Relaxed point defects in SnSi2N4 (R-3)

Each is one defect in a periodic cell, named by the atoms that it adds and removes. Nearby atoms may have rearranged, and its site needn't be the most stable one. Unless it was free, the lattice is the bulk crystal's, which may come from another functional.

Sn in place of one Si atom (N48Si23Sn13, charge -2), loosely relaxed in r2SCAN:
84
Lattice="6.9297 4.0009 -6.1394 -6.9297 4.0009 -6.1394 0 8.0018 6.1394" pbc="T T T"
N 1.704 8.031 -9.642
Si -1.459 5.648 -8.483
Si -1.217 10.468 -8.456
Si 2.72 8.089 -8.276
N -2.246 9.107 -8.273
N -2.012 6.61 -7.17
N 2.248 6.952 -7.074
N -0.147 10.459 -7.102
Si 1.244 5.548 -6.939
Si -2.74 8.152 -6.938
Si 1.545 10.402 -6.756
N -4.439 5.558 -5.662
N -0.072 13.245 -5.662
N 4.687 5.253 -5.599
N 0.376 5.604 -5.426
Sn -1.733 5.666 -5.403
Si 5.812 6.596 -5.359
N 4.82 8.028 -5.39
N -2.284 8.833 -5.398
N -2.504 12.082 -5.364
Si -1.721 13.63 -5.38
N -2.206 3.723 -5.312
Sn 2.816 7.725 -5.307
N 1.819 9.504 -5.293
Sn -1.164 10.565 -5.346
Sn -4.22 3.48 -5.186
Sn 1.314 13.409 -3.956
N 2.128 3.937 -3.909
Sn 4.133 4.249 -3.871
Si 1.149 5.364 -3.909
Si -2.841 8.253 -3.861
N -1.898 14.41 -3.852
Sn -5.235 6.135 -3.783
N 6.558 6.428 -3.821
N -4.552 8.112 -3.802
Si 1.646 10.248 -3.773
N 2.484 11.714 -3.688
N -2.168 6.654 -3.638
N 2.284 6.685 -3.61
N -0.07 10.547 -3.594
N 0.042 5.286 -2.561
N -2.321 9.245 -2.507
N 2.237 9.274 -2.467
N -6.594 9.406 -2.388
Sn -4.119 11.748 -2.356
N 1.944 1.59 -2.349
Sn -1.165 2.565 -2.293
N -2.467 4.117 -2.313
Si -1.665 5.661 -2.314
Si 2.834 7.653 -2.269
N 4.558 7.762 -2.291
Sn 5.256 9.655 -2.298
Si -1.178 10.561 -2.264
N -2.106 12.03 -2.284
N 4.676 12.82 -2.328
N 0.23 13.401 -2.174
N -4.444 5.752 -1.812
N 2.488 3.919 -0.878
Si 1.749 2.363 -0.81
Sn 1.152 5.405 -0.831
N -1.747 6.451 -0.767
N 2.25 7.113 -0.756
Sn -2.849 8.196 -0.803
Si -5.862 9.355 -0.832
N -0.369 10.3 -0.759
Sn 1.685 10.328 -0.784
N -4.85 10.729 -0.818
Si 4.099 12.289 -0.793
N 2.377 12.232 -0.737
N -0.003 2.601 -0.571
N 4.621 10.619 -0.573
N -4.839 8.019 -0.532
Si -1.472 5.635 0.745
Si 2.731 7.798 0.753
Si -1.19 10.378 0.771
N 0.206 5.364 0.937
N -2.285 9.048 0.96
N 2.124 9.398 0.952
N -2.043 6.547 2.074
N 2.218 6.844 2.072
N -0.136 10.403 2.115
Si 1.264 5.413 2.288
Si -2.78 8.083 2.31
Si 1.556 10.314 2.286

Sn in place of one Si atom (N48Si23Sn13, charge -1, atomic moments summing to 0.7 μB), loosely relaxed in r2SCAN:
84
Lattice="6.9297 4.0009 -6.1394 -6.9297 4.0009 -6.1394 0 8.0018 6.1394" pbc="T T T"
N 1.852 7.486 -9.663
Si -1.48 5.635 -8.453
Si -1.247 10.466 -8.443
Si 2.748 7.936 -8.292
N -2.267 9.1 -8.255
N 0.204 5.393 -8.243
N -2.072 6.583 -7.142
N -0.179 10.479 -7.096
N 2.286 6.901 -7.023
Si 1.265 5.521 -6.906
Si -2.768 8.143 -6.925
Si 1.514 10.343 -6.821
N -0.037 13.314 -5.674
N 4.673 5.252 -5.588
N -4.607 5.505 -5.595
N 0.436 5.625 -5.385
Sn -1.607 5.734 -5.371
Si 5.783 6.599 -5.358
N 4.813 8.039 -5.366
N -2.279 8.818 -5.394
N -2.482 12.097 -5.375
Si -1.703 13.645 -5.386
Sn -4.109 3.513 -5.291
N -2.122 3.805 -5.331
Sn 2.815 7.726 -5.281
N 1.854 9.524 -5.333
Sn -1.176 10.555 -5.34
N 2.141 3.94 -3.859
Sn 4.149 4.237 -3.863
Si 1.179 5.374 -3.86
Si -2.846 8.264 -3.856
Sn 1.226 13.461 -3.911
Sn -5.276 6.227 -3.801
N 6.535 6.388 -3.815
N -4.565 8.153 -3.81
Si 1.669 10.295 -3.812
N -1.866 14.405 -3.837
N 2.469 11.799 -3.733
N -2.223 6.643 -3.629
N 2.295 6.698 -3.587
N -0.049 10.581 -3.613
N 0.033 5.323 -2.54
N -2.284 9.242 -2.526
N 2.271 9.319 -2.503
N -6.585 9.473 -2.384
Sn -4.108 11.742 -2.391
N 1.93 1.575 -2.317
Sn -1.163 2.567 -2.293
N -2.464 4.119 -2.303
Si -1.68 5.671 -2.299
Si 2.843 7.685 -2.273
N 4.563 7.782 -2.297
Sn 5.257 9.68 -2.299
Si -1.158 10.564 -2.277
N -2.104 12.019 -2.297
N 4.664 12.839 -2.318
N -4.676 5.56 -1.97
Si 1.696 2.36 -0.79
N 2.459 3.905 -0.826
Sn 1.157 5.432 -0.816
N -1.845 6.455 -0.763
N 2.245 7.152 -0.763
Sn -2.853 8.27 -0.792
Si -5.826 9.329 -0.845
N -0.358 10.292 -0.766
Sn 1.692 10.307 -0.79
N -4.67 10.605 -0.85
Si 4.095 12.289 -0.785
N -4.837 7.941 -0.661
N 2.375 12.205 -0.735
N -0.034 2.623 -0.566
N 4.627 10.629 -0.569
Si -1.508 5.658 0.748
Si 2.751 7.824 0.743
Si -1.159 10.417 0.767
N 0.179 5.411 0.936
N -2.312 9.13 0.975
N 2.146 9.418 0.966
N 2.234 6.855 2.042
N -2.069 6.582 2.077
N -0.122 10.412 2.122
Si 1.247 5.459 2.278
Si -2.783 8.129 2.312
Si 1.568 10.318 2.306
